Relaxed structures from a DFT study of these cases:
- HfCl4 adsorbed on a full inhibitor layer of butanethiol (bound by BuSH → C4H9S* + ½ H2; 5.4 per nm²) on bare Pt(111)
- the reaction [C4H9S]* + HfCl4 → Cl* + [C4H9S]HfCl3 at a full inhibitor layer of butanethiol (bound by BuSH → C4H9S* + ½ H2; 5.4 per nm²) on bare Pt(111)
- HfCl4 adsorbed on a full inhibitor layer of butanethiol (bound by BuSH → C4H9S* + ½ H2; 5.4 per nm²), less one molecule per cell, on bare Pt(111)
- the reaction HfCl4 → HfCl3* + Cl* at a full inhibitor layer of butanethiol (bound by BuSH → C4H9S* + ½ H2; 5.4 per nm²), less one molecule per cell, on bare Pt(111)
- the reaction [C4H9S]* + HfCl4 → Cl* + [C4H9S]HfCl3 at a full inhibitor layer of butanethiol (bound by BuSH → C4H9S* + ½ H2; 5.4 per nm²), less one molecule per cell, on bare Pt(111)

They can include metastable forms and reference structures, such as a clean host or a free molecule. Learned potentials proposed many of the starting structures, and made any amorphous part.

A slab (C36Cl4H81HfPt100S9), relaxed in r2SCAN+rVV10 with the first 50 atoms held:
231
Lattice="13.878 0 0 -6.939 12.0187 0 0 0 32.5" pbc="T T F"
Pt 0 1.602 6
Pt 2.776 1.602 6
Pt 5.551 1.602 6
Pt 8.327 1.602 6
Pt 11.102 1.602 6
Pt -1.388 4.006 6
Pt 1.388 4.006 6
Pt 4.163 4.006 6
Pt 6.939 4.006 6
Pt 9.715 4.006 6
Pt -2.776 6.41 6
Pt 0 6.41 6
Pt 2.776 6.41 6
Pt 5.551 6.41 6
Pt 8.327 6.41 6
Pt -4.163 8.814 6
Pt -1.388 8.814 6
Pt 1.388 8.814 6
Pt 4.163 8.814 6
Pt 6.939 8.814 6
Pt -5.551 11.217 6
Pt -2.776 11.217 6
Pt 0 11.217 6
Pt 2.776 11.217 6
Pt 5.551 11.217 6
Pt 1.388 0.801 8.266
Pt 4.163 0.801 8.266
Pt 6.939 0.801 8.266
Pt 9.715 0.801 8.266
Pt 12.49 0.801 8.266
Pt 0 3.205 8.266
Pt 2.776 3.205 8.266
Pt 5.551 3.205 8.266
Pt 8.327 3.205 8.266
Pt 11.102 3.205 8.266
Pt -1.388 5.609 8.266
Pt 1.388 5.609 8.266
Pt 4.163 5.609 8.266
Pt 6.939 5.609 8.266
Pt 9.715 5.609 8.266
Pt -2.776 8.012 8.266
Pt 0 8.012 8.266
Pt 2.776 8.012 8.266
Pt 5.551 8.012 8.266
Pt 8.327 8.012 8.266
Pt -4.163 10.416 8.266
Pt -1.388 10.416 8.266
Pt 1.388 10.416 8.266
Pt 4.163 10.416 8.266
Pt 6.939 10.416 8.266
Pt 2.782 0.003 10.493
Pt -1.358 2.368 10.468
Pt 4.162 2.386 10.475
Pt -2.757 4.799 10.493
Pt 0.044 4.78 10.468
Pt 2.788 4.809 10.511
Pt 5.573 4.81 10.495
Pt 8.341 4.779 10.508
Pt -4.157 7.199 10.488
Pt 1.439 7.203 10.471
Pt 6.911 7.218 10.522
Pt -0.002 9.57 10.491
Pt 8.313 9.585 10.507
Pt -1.376 11.968 10.498
Pt 1.374 11.973 10.547
Pt 4.166 11.977 10.52
Pt 6.932 12.004 10.506
Pt 6.999 2.401 10.55
Pt 9.718 2.416 10.557
Pt -1.421 7.231 10.581
Pt -2.811 9.618 10.61
Pt 2.849 9.632 10.585
Pt 1.417 2.395 10.679
Pt 4.191 7.213 10.685
Pt 5.578 9.61 10.73
Pt 5.582 1.567 12.669
Pt 11.125 1.58 12.7
Pt -1.31 3.949 12.683
Pt 4.177 3.949 12.7
Pt 0.054 6.348 12.706
Pt 8.357 6.306 12.672
Pt 1.436 8.743 12.699
Pt -5.537 11.186 12.702
Pt -4.075 8.767 12.829
Pt -0.04 11.096 12.841
Pt -2.807 11.18 12.849
Pt 0.063 1.599 12.882
Pt 2.789 1.595 12.939
Pt 8.321 1.561 12.893
Pt 6.96 3.908 12.857
Pt 9.797 3.917 12.914
Pt -2.663 6.344 12.859
Pt 2.857 6.403 12.899
Pt 5.582 6.39 12.941
Pt -1.332 8.665 12.926
Pt 6.933 8.834 12.946
Pt 2.781 11.161 12.929
Pt 1.43 3.935 12.951
Pt 5.574 11.157 12.976
Pt 4.175 8.793 13.125
S 8.427 8.175 14.535
S 12.834 0.695 14.629
S 1.695 5.457 14.644
S 8.758 0.275 14.723
S 3.497 0.373 14.731
S 6.02 4.901 14.67
S 10.422 5.245 14.697
S -0.832 9.934 14.757
H 5.798 1.065 15.126
H 0.97 8.343 15.068
H -1.702 3.654 15.306
S 3.807 8.811 15.353
H 10.195 2.037 15.545
H 3.528 4.139 15.532
H -4.399 10.082 15.624
C 4.858 1.195 15.673
H 4.609 2.26 15.668
C -2.071 4.595 15.727
H -1.265 5.333 15.662
C 0.542 9.147 15.677
H -6.223 11.426 15.699
H 8.119 4.504 15.75
H 5.868 7.66 15.826
H 1.311 9.913 15.796
C 0.134 0.28 15.989
C 9.849 1.086 15.953
C 2.871 4.9 15.951
C 7.264 5.127 16.014
H 7.597 6.167 16.026
C -4.916 9.191 15.986
H 6.035 9.404 16.031
H 10.705 0.421 16.067
H 0.813 1.136 16.052
H 3.464 5.796 16.165
H -3.184 7.946 16.238
C 5.378 8.552 16.224
H 8.059 9.475 16.531
C -4.024 8.31 16.841
H -0.639 7.794 16.858
H 1.65 3.445 16.96
C 0.075 8.613 17.021
C 4.964 0.659 17.093
H 8.194 1.832 17.133
C 11.29 4.433 17.147
H -1.577 11.656 17.072
H 6.191 3.683 17.179
H 10.501 3.673 17.157
C 2.103 4.422 17.169
H 9.29 7.423 17.159
H 5.66 11.207 17.198
C 13.211 0.095 17.268
C 9.101 1.229 17.273
C 6.628 4.681 17.32
H 1.803 7.365 17.274
H 1.079 11.392 17.302
H 12.503 0.928 17.366
H 1.271 5.108 17.367
H -3.063 5.367 17.473
H -3.968 11.97 17.471
H 5.719 1.271 17.607
H 5.792 5.343 17.58
H -0.46 9.394 17.576
H 3.175 1.664 17.745
C 5.086 8.387 17.709
H -2.768 9.796 17.743
H -0.983 3.146 17.793
H 4.427 7.52 17.844
C 1.26 8.121 17.849
C 3.662 0.692 17.885
H 2.713 11.282 17.922
C 1.815 11.912 17.922
H 9.746 1.795 17.958
H 1.964 8.949 17.98
C -1.496 4.052 18.138
H -0.736 4.84 18.147
H 6.981 7.442 18.056
C -3.5 9.05 18.066
H 4.522 9.252 18.082
H 3.849 3.707 18.223
H 8.49 4.026 18.17
C 2.98 4.346 18.416
C 0.192 0.052 18.526
C 7.623 4.619 18.476
C 6.349 8.193 18.542
H -4.315 9.603 18.547
H -6.026 11.248 18.462
H 0.788 0.97 18.578
H 3.382 5.346 18.622
H -2.122 7.456 18.604
H 6.933 9.121 18.551
H 8.006 5.623 18.692
H 0.182 6.713 19.11
C -2.878 8.093 19.07
C 0.857 7.568 19.208
C 8.217 0.033 19.339
C 3.882 0.427 19.367
H 7.288 0.61 19.356
H 1.828 2.83 19.455
H 6.67 2.99 19.535
C -2.042 3.848 19.545
H -3.636 7.44 19.511
H -2.538 11.495 19.519
H 11.097 3.041 19.567
C 2.216 3.837 19.631
C 7.005 4.013 19.728
H 4.496 1.211 19.82
H 1.73 7.235 19.776
H 0.34 8.324 19.806
H 5.71 10.998 19.763
H 1.064 11.074 19.779
C 6.282 11.929 19.782
H 2.938 0.381 19.915
H 12.508 0.735 19.861
H 1.364 4.485 19.854
H -2.535 4.754 19.906
H -2.365 8.636 19.873
H 8.935 0.542 19.987
H 5.434 6.852 19.971
C 6.039 7.762 19.968
H 6.137 4.587 20.059
H -1.249 3.593 20.252
H 2.851 3.798 20.519
H 6.947 7.562 20.54
H 5.474 8.533 20.499
H 7.719 3.978 20.554
H 6.894 11.927 20.686
Cl -4.988 9.726 21.426
Cl -1.228 10.177 21.989
Cl -2.828 6.738 22.445
Hf -3.131 9.019 22.598
Cl -3.521 9.493 24.811

A slab (C36Cl4H81HfPt100S9), relaxed in r2SCAN+rVV10 with the first 50 atoms held:
231
Lattice="13.878 0 0 -6.939 12.0187 0 0 0 32.5" pbc="T T F"
Pt 0 1.602 6
Pt 2.776 1.602 6
Pt 5.551 1.602 6
Pt 8.327 1.602 6
Pt 11.102 1.602 6
Pt -1.388 4.006 6
Pt 1.388 4.006 6
Pt 4.163 4.006 6
Pt 6.939 4.006 6
Pt 9.715 4.006 6
Pt -2.776 6.41 6
Pt 0 6.41 6
Pt 2.776 6.41 6
Pt 5.551 6.41 6
Pt 8.327 6.41 6
Pt -4.163 8.814 6
Pt -1.388 8.814 6
Pt 1.388 8.814 6
Pt 4.163 8.814 6
Pt 6.939 8.814 6
Pt -5.551 11.217 6
Pt -2.776 11.217 6
Pt 0 11.217 6
Pt 2.776 11.217 6
Pt 5.551 11.217 6
Pt 1.388 0.801 8.266
Pt 4.163 0.801 8.266
Pt 6.939 0.801 8.266
Pt 9.715 0.801 8.266
Pt 12.49 0.801 8.266
Pt 0 3.205 8.266
Pt 2.776 3.205 8.266
Pt 5.551 3.205 8.266
Pt 8.327 3.205 8.266
Pt 11.102 3.205 8.266
Pt -1.388 5.609 8.266
Pt 1.388 5.609 8.266
Pt 4.163 5.609 8.266
Pt 6.939 5.609 8.266
Pt 9.715 5.609 8.266
Pt -2.776 8.012 8.266
Pt 0 8.012 8.266
Pt 2.776 8.012 8.266
Pt 5.551 8.012 8.266
Pt 8.327 8.012 8.266
Pt -4.163 10.416 8.266
Pt -1.388 10.416 8.266
Pt 1.388 10.416 8.266
Pt 4.163 10.416 8.266
Pt 6.939 10.416 8.266
Pt -1.345 2.365 10.469
Pt 4.176 2.381 10.476
Pt -2.749 4.795 10.5
Pt 0.051 4.776 10.468
Pt 2.8 4.812 10.511
Pt 5.583 4.806 10.499
Pt 8.344 4.804 10.545
Pt -4.15 7.186 10.506
Pt 1.448 7.194 10.483
Pt 6.926 7.197 10.528
Pt 0.017 9.56 10.495
Pt 8.329 9.566 10.492
Pt -4.14 12.014 10.485
Pt -1.362 11.969 10.501
Pt 1.376 11.977 10.544
Pt 4.156 11.978 10.5
Pt 6.945 12.001 10.494
Pt 7.003 2.413 10.575
Pt 9.71 2.43 10.552
Pt -1.409 7.217 10.588
Pt -2.78 9.606 10.584
Pt 2.838 9.629 10.6
Pt 5.574 9.602 10.642
Pt 1.426 2.386 10.675
Pt 4.187 7.219 10.719
Pt 5.589 1.546 12.702
Pt 11.141 1.572 12.67
Pt -1.286 3.921 12.69
Pt 4.2 3.926 12.694
Pt 8.378 6.232 12.742
Pt 0.09 6.318 12.725
Pt 1.462 8.709 12.73
Pt -5.527 11.16 12.668
Pt -4.009 8.793 12.79
Pt 0.015 11.087 12.841
Pt -2.772 11.174 12.826
Pt 8.322 1.532 12.905
Pt 0.112 1.572 12.911
Pt 2.822 1.586 12.932
Pt 1.438 3.922 12.929
Pt 6.97 3.865 12.926
Pt 9.821 3.876 12.921
Pt -2.618 6.314 12.885
Pt 5.575 6.359 12.935
Pt -1.284 8.642 12.918
Pt 6.859 8.841 12.851
Pt 2.787 11.168 12.948
Pt 5.552 11.196 12.872
Pt 2.874 6.361 12.966
Pt 4.151 8.786 13.127
S 8.389 8.038 14.281
S 12.918 0.574 14.642
S 3.449 0.297 14.704
S 6.013 4.928 14.689
S 10.486 5.153 14.714
S 1.777 5.32 14.713
S -0.778 9.935 14.719
S 8.812 0.321 14.782
H 1.193 8.532 15.125
H 5.776 0.616 15.34
H 3.537 3.761 15.297
S 4.267 9.317 15.329
H -1.912 3.359 15.422
H 9.743 2.382 15.536
H -1.134 4.943 15.569
H -5.82 11.826 15.624
C -2.061 4.392 15.747
H 8.158 5.531 15.695
H 6.716 10.642 15.733
C 4.816 0.862 15.801
H 10.894 1.057 15.76
H 4.663 6.995 15.813
C 0.451 9.041 15.752
H -5.094 9.788 15.819
C 9.853 1.355 15.891
H 4.747 1.95 15.891
C 2.896 4.428 15.875
C 7.002 11.688 15.866
H -0.798 7.326 15.976
H -3.166 8.265 16.03
C 8.637 8.718 15.972
C 7.137 5.421 16.058
H 3.522 5.199 16.331
C 4.116 7.798 16.313
H 0.966 9.818 16.323
H 6.769 6.393 16.405
H 3.063 7.5 16.357
H 1.626 2.802 16.47
H 7.691 8.551 16.495
C -0.336 8.077 16.628
H 9.706 7.017 16.75
C -4.043 8.1 16.662
H 7.494 3.441 16.803
C 2.091 3.685 16.925
H -2.384 11.083 16.919
C 4.608 0.14 17.123
H -1.155 8.633 17.101
C 7.023 4.368 17.151
C -2.526 4.473 17.195
C 13.588 0.154 17.262
C 9.411 1.198 17.336
H 5.965 4.128 17.321
H 10.32 4.106 17.254
H 1.274 4.323 17.282
H 1.248 6.763 17.272
H 12.497 0.18 17.365
H 0.056 1.183 17.405
H 8.357 1.48 17.441
H 2.012 11.12 17.435
H 3.636 0.425 17.545
H -2.554 5.522 17.516
H 5.736 8.289 17.636
C 0.476 7.394 17.727
C 4.664 8.062 17.708
H 3.694 11.477 17.684
H 6.652 0 17.755
H 12.231 2.621 17.821
H 3.824 2.71 17.76
H 9.981 1.925 17.929
C 2.685 11.829 17.926
C -3.831 8.715 18.046
H -3.884 9.805 17.967
C 5.706 0.39 18.148
C 2.964 3.288 18.115
H -0.629 4.015 18.104
H 4.198 8.963 18.126
H 6.947 10.232 18.112
C -1.664 3.663 18.154
H 1.913 8.942 18.233
H 5.85 1.469 18.286
H 8.714 5.014 18.324
H 4.969 6.009 18.267
H -0.195 6.713 18.266
H -5.568 11.31 18.337
H -2.818 8.483 18.388
C 7.215 11.267 18.35
C 7.645 4.824 18.468
H 3.376 4.197 18.566
H 3.393 6.639 18.696
C 4.458 6.893 18.664
H 8.019 8.301 18.741
C 1.108 8.376 18.705
H 1.845 1.546 18.754
H 7.205 5.785 18.754
C 9.053 8.22 19.085
H 0.369 9.097 19.068
C 2.208 2.489 19.167
H 7.894 2.853 19.348
H 9.233 7.172 19.334
H -1.672 10.668 19.366
C 2.465 11.807 19.431
H 1.34 3.045 19.532
C -1.564 11.751 19.482
C 11.708 3.745 19.588
C 7.441 3.817 19.592
H 1.527 7.866 19.576
H 8.392 0.115 19.682
H 10.676 3.388 19.662
C 6.687 11.618 19.735
H 6.375 3.645 19.769
H 2.605 10.808 19.848
H 5.599 11.515 19.766
H 4.43 0.114 19.877
H 10.101 0.465 19.936
H -0.009 0.63 20.003
H 2.84 2.254 20.026
H -2.153 4.776 19.951
H -4.767 8.817 20.002
C 4.96 7.198 20.069
H 6.019 7.471 20.059
H -0.792 11.93 20.233
H -1.561 3.142 20.266
H 7.882 4.167 20.528
H 4.411 8.039 20.502
H 7.108 10.965 20.502
H 4.846 6.342 20.738
Cl -1.734 7.614 20.908
Cl -4.003 10.341 22.28
Cl 8.73 6.695 22.367
Hf -3.351 8.136 22.468
Cl -2.389 7.88 24.538

A slab (C36Cl4H81HfPt100S9), relaxed in r2SCAN+rVV10 with the first 50 atoms held:
231
Lattice="13.878 0 0 -6.939 12.0187 0 0 0 32.5" pbc="T T F"
Pt 0 1.602 6
Pt 2.776 1.602 6
Pt 5.551 1.602 6
Pt 8.327 1.602 6
Pt 11.102 1.602 6
Pt -1.388 4.006 6
Pt 1.388 4.006 6
Pt 4.163 4.006 6
Pt 6.939 4.006 6
Pt 9.715 4.006 6
Pt -2.776 6.41 6
Pt 0 6.41 6
Pt 2.776 6.41 6
Pt 5.551 6.41 6
Pt 8.327 6.41 6
Pt -4.163 8.814 6
Pt -1.388 8.814 6
Pt 1.388 8.814 6
Pt 4.163 8.814 6
Pt 6.939 8.814 6
Pt -5.551 11.217 6
Pt -2.776 11.217 6
Pt 0 11.217 6
Pt 2.776 11.217 6
Pt 5.551 11.217 6
Pt 1.388 0.801 8.266
Pt 4.163 0.801 8.266
Pt 6.939 0.801 8.266
Pt 9.715 0.801 8.266
Pt 12.49 0.801 8.266
Pt 0 3.205 8.266
Pt 2.776 3.205 8.266
Pt 5.551 3.205 8.266
Pt 8.327 3.205 8.266
Pt 11.102 3.205 8.266
Pt -1.388 5.609 8.266
Pt 1.388 5.609 8.266
Pt 4.163 5.609 8.266
Pt 6.939 5.609 8.266
Pt 9.715 5.609 8.266
Pt -2.776 8.012 8.266
Pt 0 8.012 8.266
Pt 2.776 8.012 8.266
Pt 5.551 8.012 8.266
Pt 8.327 8.012 8.266
Pt -4.163 10.416 8.266
Pt -1.388 10.416 8.266
Pt 1.388 10.416 8.266
Pt 4.163 10.416 8.266
Pt 6.939 10.416 8.266
Pt 4.133 2.418 10.457
Pt 6.995 2.407 10.509
Pt 9.732 2.432 10.514
Pt 12.492 2.361 10.518
Pt -2.757 4.835 10.492
Pt 0.037 4.842 10.474
Pt 2.767 4.841 10.518
Pt 5.529 4.834 10.471
Pt 8.325 4.82 10.528
Pt -4.133 7.22 10.521
Pt 6.92 7.217 10.498
Pt 1.408 7.269 10.546
Pt -5.519 9.579 10.49
Pt -6.925 12.003 10.497
Pt -4.128 12.009 10.483
Pt -1.364 11.969 10.484
Pt 1.402 11.992 10.527
Pt 4.156 11.971 10.51
Pt 1.368 2.402 10.617
Pt -1.395 7.25 10.597
Pt 0.022 9.599 10.616
Pt 5.559 9.614 10.614
Pt 4.141 7.252 10.683
Pt -2.747 9.624 10.66
Pt 2.776 9.608 10.712
Pt 5.522 1.611 12.628
Pt -1.289 4.009 12.656
Pt 4.113 4.003 12.745
Pt 8.33 6.254 12.725
Pt -5.489 11.162 12.682
Pt 2.793 1.586 12.829
Pt 8.187 1.687 12.818
Pt 11.203 1.656 12.757
Pt 9.783 3.94 12.824
Pt 6.855 3.992 12.774
Pt -0.008 6.498 12.792
Pt 6.899 8.843 12.802
Pt -0.004 11.196 12.84
Pt 0.115 1.567 12.926
Pt 1.398 3.906 12.862
Pt -2.654 6.384 12.904
Pt 2.806 6.446 12.925
Pt 5.53 6.434 12.874
Pt -3.984 8.835 12.871
Pt 2.805 11.113 12.874
Pt -2.734 11.212 12.935
Pt 5.609 11.21 12.862
Pt -1.332 8.826 13.177
Pt 1.428 8.839 13.174
Pt 4.199 8.801 13.173
S 8.353 7.902 14.245
S 9.711 0.841 14.279
S 1.481 5.442 14.493
S 5.711 4.766 14.603
S 3.429 0.527 14.708
S 13.086 0.496 14.712
S 10.419 5.106 14.677
H 5.448 1.792 15.113
H 11.778 3.167 15.22
Cl -0.237 11.449 15.209
S 4.877 9.229 15.284
S 1.105 8.434 15.444
H 3.952 2.639 15.504
C 4.496 1.703 15.642
H -1.289 4.69 15.638
C -2.238 4.15 15.675
H 3.253 4.372 15.699
H 7.895 4.577 15.657
H 7.197 10.601 15.666
H 6.931 3.109 15.821
Hf -1.412 9.261 15.757
H -5.606 12.012 15.773
C 6.906 4.198 15.923
H 6.921 7.204 15.919
C -6.63 11.664 15.906
C 2.439 5.026 16.01
C 7.876 7.719 16.013
C 10.141 0.657 16.068
H 5.065 6.96 16.139
H 3.527 11.631 16.116
H 11.021 1.29 16.188
Cl -3.695 9.799 16.242
H 2.86 5.979 16.324
H 7.691 8.748 16.319
H 3.49 7.665 16.448
C 4.556 7.874 16.455
H 2.896 9.585 16.602
Cl -1.522 7.084 16.734
H -4.004 7.251 16.669
H 1.164 3.469 16.769
C 1.848 9.392 16.825
H 8.155 0.443 16.901
H 8.739 5.943 16.867
C 8.849 7.024 16.946
H 1.33 10.34 16.932
C 9.084 0.978 17.1
C 4.684 1.4 17.117
H 8.845 2.044 17.081
H 10.114 3.568 17.074
C 11.084 4.076 17.091
C 1.549 4.447 17.085
H 0.686 5.107 17.225
H 5.447 0.634 17.26
C 6.43 4.632 17.295
H 5.619 11.759 17.306
C 6.695 11.974 17.291
H 5.351 4.454 17.386
H 6.569 5.709 17.404
H -0.139 1.03 17.483
H 10.9 5.088 17.453
H 2.594 1.65 17.62
H 5.08 2.323 17.559
H -3.785 12.006 17.554
H 12.111 2.314 17.779
C 5.033 8.374 17.817
H 6.101 8.59 17.752
C 3.433 0.991 17.879
H -0.855 3.791 17.954
H 2.207 7.591 17.965
H 4.555 9.338 18.029
Cl -1.038 10.232 18.012
C -1.855 3.367 18.058
H 0.577 8.186 18.071
C 1.619 8.508 18.055
H 7.257 10.126 18.227
H 7.011 2.827 18.295
H 3.197 3.697 18.256
H 8.238 4.075 18.323
C 7.159 3.903 18.419
C 2.312 4.325 18.404
C 8.621 7.469 18.39
H 8.746 8.554 18.443
C 7.353 11.196 18.423
H 2.914 11.513 18.433
C 9.617 0.562 18.473
H -5.454 11.401 18.452
H 10.563 1.073 18.677
H 2.686 5.315 18.685
H 7.589 7.253 18.685
H 5.28 6.468 18.791
C 4.805 7.429 18.994
H -3.263 7.038 19.11
H 3.741 7.218 19.104
H 1.075 2.771 19.279
H 7.655 0.384 19.38
C 3.674 0.993 19.382
H 9.466 5.719 19.363
C 9.58 6.805 19.369
C 1.905 9.187 19.389
H 1.329 10.113 19.438
C 11.57 3.494 19.506
C 1.46 3.763 19.533
H 2.961 9.464 19.466
H 4.484 0.306 19.634
C 8.632 0.823 19.603
H 10.534 3.164 19.63
H 3.956 1.99 19.735
H 0.604 4.411 19.735
H 8.49 1.893 19.764
C 6.693 4.326 19.806
H -2.254 4.534 19.837
H 5.647 11.298 19.759
C 6.716 11.53 19.765
H 2.785 0.685 19.937
H 5.612 4.193 19.912
H -0.12 0.577 19.993
H 6.921 5.376 20.001
H 12.191 2.895 20.175
H 6.403 8.231 20.234
C 5.337 8 20.303
H 9.4 7.152 20.389
H 8.989 0.392 20.54
H 2.036 3.669 20.455
H 2.04 7.335 20.528
H 0.438 8.077 20.52
H 7.178 3.732 20.584
C 1.509 8.292 20.556
H 4.821 8.926 20.568
H 7.175 10.968 20.581
H 5.198 7.297 21.126
H 1.727 8.764 21.516

A slab (C36H81Pt100S9), relaxed in r2SCAN+rVV10 with the first 50 atoms held:
226
Lattice="13.878 0 0 -6.939 12.0187 0 0 0 27.5" pbc="T T F"
Pt 0 1.602 6
Pt 2.776 1.602 6
Pt 5.551 1.602 6
Pt 8.327 1.602 6
Pt 11.102 1.602 6
Pt -1.388 4.006 6
Pt 1.388 4.006 6
Pt 4.163 4.006 6
Pt 6.939 4.006 6
Pt 9.715 4.006 6
Pt -2.776 6.41 6
Pt 0 6.41 6
Pt 2.776 6.41 6
Pt 5.551 6.41 6
Pt 8.327 6.41 6
Pt -4.163 8.814 6
Pt -1.388 8.814 6
Pt 1.388 8.814 6
Pt 4.163 8.814 6
Pt 6.939 8.814 6
Pt -5.551 11.217 6
Pt -2.776 11.217 6
Pt 0 11.217 6
Pt 2.776 11.217 6
Pt 5.551 11.217 6
Pt 1.388 0.801 8.266
Pt 4.163 0.801 8.266
Pt 6.939 0.801 8.266
Pt 9.715 0.801 8.266
Pt 12.49 0.801 8.266
Pt 0 3.205 8.266
Pt 2.776 3.205 8.266
Pt 5.551 3.205 8.266
Pt 8.327 3.205 8.266
Pt 11.102 3.205 8.266
Pt -1.388 5.609 8.266
Pt 1.388 5.609 8.266
Pt 4.163 5.609 8.266
Pt 6.939 5.609 8.266
Pt 9.715 5.609 8.266
Pt -2.776 8.012 8.266
Pt 0 8.012 8.266
Pt 2.776 8.012 8.266
Pt 5.551 8.012 8.266
Pt 8.327 8.012 8.266
Pt -4.163 10.416 8.266
Pt -1.388 10.416 8.266
Pt 1.388 10.416 8.266
Pt 4.163 10.416 8.266
Pt 6.939 10.416 8.266
Pt 2.783 0.011 10.447
Pt 5.623 0.017 10.499
Pt 4.198 2.378 10.503
Pt 12.489 2.379 10.471
Pt 8.309 4.747 10.505
Pt 0.032 4.807 10.498
Pt 2.78 4.806 10.486
Pt 5.573 4.805 10.499
Pt 11.102 4.795 10.494
Pt -4.123 7.176 10.48
Pt 1.405 7.21 10.495
Pt 6.91 7.22 10.509
Pt -2.769 9.557 10.504
Pt -0.001 9.632 10.504
Pt 2.81 9.625 10.508
Pt 8.338 9.58 10.495
Pt 4.146 11.988 10.534
Pt 6.927 12.008 10.487
Pt 1.406 2.388 10.626
Pt 9.665 2.403 10.573
Pt 4.185 7.226 10.619
Pt 6.937 2.387 10.723
Pt -1.358 7.199 10.677
Pt 5.592 9.618 10.681
Pt 1.409 12.012 10.743
Pt 8.342 6.365 12.626
Pt -2.764 11.206 12.613
Pt 11.071 1.602 12.726
Pt -1.357 3.965 12.681
Pt 4.162 3.977 12.678
Pt 1.399 8.809 12.691
Pt -5.493 11.208 12.686
Pt 0.043 1.606 12.836
Pt 2.896 6.454 12.812
Pt -4.048 8.815 12.774
Pt 2.787 1.565 12.878
Pt 1.409 3.873 12.868
Pt 9.738 3.934 12.874
Pt -2.708 6.371 12.919
Pt -0.019 6.429 12.873
Pt 5.583 6.409 12.904
Pt -1.347 8.784 12.939
Pt 4.204 8.799 12.949
Pt 6.979 8.854 12.95
Pt 5.625 11.208 12.909
Pt 5.608 1.621 12.96
Pt 6.946 3.987 12.979
Pt 0.071 11.236 12.972
Pt 2.805 11.209 13.004
Pt 8.35 1.592 13.178
S 1.481 5.637 14.348
S 12.839 0.733 14.618
S 4.128 1.109 14.649
S 8.538 8.38 14.553
S 10.251 5.24 14.686
S -1.101 10.233 14.676
S 5.962 5.109 14.762
S 3.26 9.753 14.769
H -1.38 4.483 15.239
H 1.221 0.321 15.412
S 8.203 1.885 15.427
H 10.383 0.923 15.496
H 5.548 9.85 15.512
H -4.511 10.441 15.578
H 4.354 3.317 15.66
H 8.013 5.937 15.736
H 6.696 7.117 15.729
C -2.348 4.457 15.752
H 0.939 9.496 15.777
C 0.24 0.353 15.889
H 11.231 3.411 15.858
H 1.67 7.362 15.935
C -4.985 9.529 15.945
C 3.925 2.363 15.97
C 6.957 6.085 15.964
C -0.119 9.507 16.047
C 4.596 10.064 16
H 2.845 2.487 16.097
C 1.375 6.316 16.061
H -0.472 8.477 16.147
C 9.531 0.886 16.175
H 2.264 11.86 16.236
H 0.315 6.271 16.325
H 4.558 11.125 16.261
H 6.929 11.382 16.271
H 7.926 9.768 16.39
H -3.11 8.657 16.537
H 0.46 2.361 16.632
H 3.287 5.612 16.749
H -2.023 6.23 16.93
H 4.373 8.132 16.921
C -4.126 8.761 16.938
C 0.147 1.376 17.003
H 5.664 1.704 17.043
H 9.36 7.74 17.035
C -2.326 5.186 17.088
C 2.242 5.604 17.079
C 4.584 1.787 17.215
H 1.946 4.551 17.156
C 4.356 9.19 17.216
H -0.051 11.345 17.166
H 12.976 1.483 17.304
C -0.402 10.316 17.304
H 4.224 0.761 17.371
C 6.66 5.789 17.422
H -1.488 10.383 17.447
H 10.138 2.473 17.501
H 10.533 5.228 17.494
C 9.934 1.397 17.55
H 6.842 3.644 17.557
H 5.576 5.775 17.6
H 3.352 9.388 17.612
H -0.381 4.511 17.726
H 8.354 4.493 17.655
H 10.884 0.913 17.823
H 2.034 0.923 17.939
H 6.384 9.178 17.934
C 7.31 4.535 17.986
H 7.038 6.653 17.989
C -1.409 4.519 18.107
C 0.977 0.972 18.218
H -1.696 3.468 18.209
H 4.731 3.613 18.332
H 2.43 7.336 18.334
C -4.097 9.403 18.32
C 5.388 9.439 18.312
H -3.638 10.397 18.264
H 7.987 1.64 18.428
C 2.092 6.299 18.434
C 4.295 2.618 18.455
H 3.215 2.774 18.536
C 0.227 9.699 18.55
H 1.32 9.728 18.462
H 5.417 10.512 18.538
H -6.242 11.974 18.518
H 8.692 0.049 18.641
H -0.038 8.636 18.598
C 8.924 1.118 18.651
H 1.027 6.354 18.685
H -5.127 9.564 18.662
H -2.325 8.362 19
H 0.993 2.953 19.101
C -3.356 8.528 19.32
C 0.782 1.922 19.393
H 3.904 5.532 19.354
H -1.181 6.25 19.4
H -3.833 7.546 19.4
H 5.091 7.575 19.376
C 7.24 4.518 19.507
C -1.458 5.195 19.469
C 2.839 5.623 19.574
C 5.092 8.648 19.578
H 5.889 1.797 19.674
H -0.252 1.894 19.749
C 4.81 1.963 19.727
H 2.456 4.618 19.76
C -0.214 10.396 19.831
H 0.052 11.454 19.816
H 4.336 0.989 19.879
H 7.649 3.602 19.931
H 6.208 4.61 19.858
H -2.468 5.153 19.887
H 7.8 5.36 19.926
H -1.298 10.337 19.948
C 9.446 1.518 20.023
H 9.72 2.576 20.047
H 4.109 8.91 19.978
H 1.435 1.67 20.231
H -0.781 4.716 20.18
H 10.343 0.944 20.277
H -3.331 8.971 20.317
H 5.832 8.84 20.358
H 2.738 6.197 20.498
H 4.61 2.577 20.609
H 0.245 9.945 20.713
H 8.707 1.348 20.81
